Relaxed structures: Pnma SrCO3(001) on P63/mmc InGaO3(0001)

2 cells of SrCO3(001) on 6 of InGaO3(0001), with [100] along [01-10]; the film is strained by −2.5% and −2.7% in the plane and +2.5% along its normal. The learned potential PET-MAD placed the film on the substrate, for up to three pairs of terminations. DFT then relaxed up to 6 Å on each side of the interface, with the rest of the substrate held and the rest of the film rigid, and the same atoms of each slab alone.

The strained slab of Pnma SrCO3(001) alone (20 C, 60 O and 20 Sr atoms), relaxed in r2SCAN+rVV10:
100
Lattice="-4.9823 -2.8765 0 4.9823 -8.6296 0 0 0 33.6" pbc="T T F"
O 0.855 -8.38 6.844
O -1.636 -4.065 6.844
Sr 0.322 -5.815 6.974
Sr -2.17 -1.5 6.973
O 3.777 -7.989 7.601
O 2.656 -6.047 7.611
O 1.286 -3.675 7.601
O 0.165 -1.732 7.611
C 0.743 -8.447 8.115
C -1.748 -4.133 8.115
C 3.223 -7.018 8.22
C 0.731 -2.703 8.22
O 1.275 -9.422 8.776
O 0.166 -7.501 8.781
O -1.216 -5.107 8.776
O -2.325 -3.187 8.78
O 3.263 -7.001 9.523
O 0.771 -2.686 9.523
Sr -2.227 -7.284 9.647
Sr -4.718 -2.97 9.647
Sr 1.486 -8.019 11.037
Sr -1.005 -3.704 11.037
O 0.995 -5.452 11.149
O -1.496 -1.137 11.149
O 0.589 -10.158 11.909
O -1.041 -7.894 11.889
O -1.902 -5.843 11.909
O -3.532 -3.58 11.889
C 1.033 -5.426 12.437
C -1.458 -1.112 12.437
C -1.457 -6.866 12.547
C -3.948 -2.551 12.547
O 3.081 -8.72 13.074
O 1.451 -6.453 13.094
O 0.59 -4.406 13.074
O -1.04 -2.139 13.094
O -1.493 -6.892 13.842
O -3.984 -2.577 13.842
Sr -1.011 -9.467 13.946
Sr -3.502 -5.153 13.946
Sr 0.277 -5.866 15.347
Sr -2.214 -1.551 15.347
O 0.758 -8.443 15.451
O -1.733 -4.129 15.451
O 3.652 -8.053 16.217
O 2.802 -6.001 16.198
O 1.161 -3.738 16.217
O 0.311 -1.686 16.198
C 0.722 -8.466 16.746
C -1.769 -4.151 16.746
C 3.214 -7.029 16.857
C 0.723 -2.714 16.857
O 1.161 -9.489 17.386
O 0.307 -7.437 17.402
O -1.33 -5.175 17.386
O -2.184 -3.122 17.402
O 3.246 -7.005 18.152
O 0.755 -2.691 18.152
Sr -2.215 -7.305 18.255
Sr -4.706 -2.99 18.255
Sr 1.476 -8.026 19.655
Sr -1.015 -3.712 19.655
O 0.999 -5.453 19.76
O -1.492 -1.138 19.76
O 0.589 -10.158 20.525
O -1.041 -7.894 20.505
O -1.902 -5.843 20.525
O -3.532 -3.58 20.505
C 1.033 -5.426 21.053
C -1.458 -1.112 21.053
C -1.457 -6.866 21.164
C -3.948 -2.551 21.164
O 3.081 -8.72 21.691
O 1.451 -6.453 21.711
O 0.59 -4.406 21.691
O -1.04 -2.139 21.711
O -1.497 -6.893 22.45
O -3.988 -2.578 22.45
Sr -1.007 -9.457 22.558
Sr -3.498 -5.142 22.558
Sr 0.265 -5.847 23.953
Sr -2.226 -1.532 23.953
O 0.77 -8.444 24.086
O -1.722 -4.129 24.086
O 3.761 -7.986 24.833
O 2.656 -6.069 24.83
O 1.27 -3.671 24.833
O 0.165 -1.755 24.83
C 0.735 -8.457 25.39
C -1.757 -4.142 25.39
C 3.238 -7.01 25.495
C 0.747 -2.695 25.495
O 1.291 -9.425 26.011
O 0.172 -7.483 25.999
O -1.2 -5.11 26.011
O -2.319 -3.169 25.999
Sr -2.165 -7.252 26.621
Sr -4.656 -2.938 26.621
O 3.364 -6.935 26.763
O 0.873 -2.62 26.763
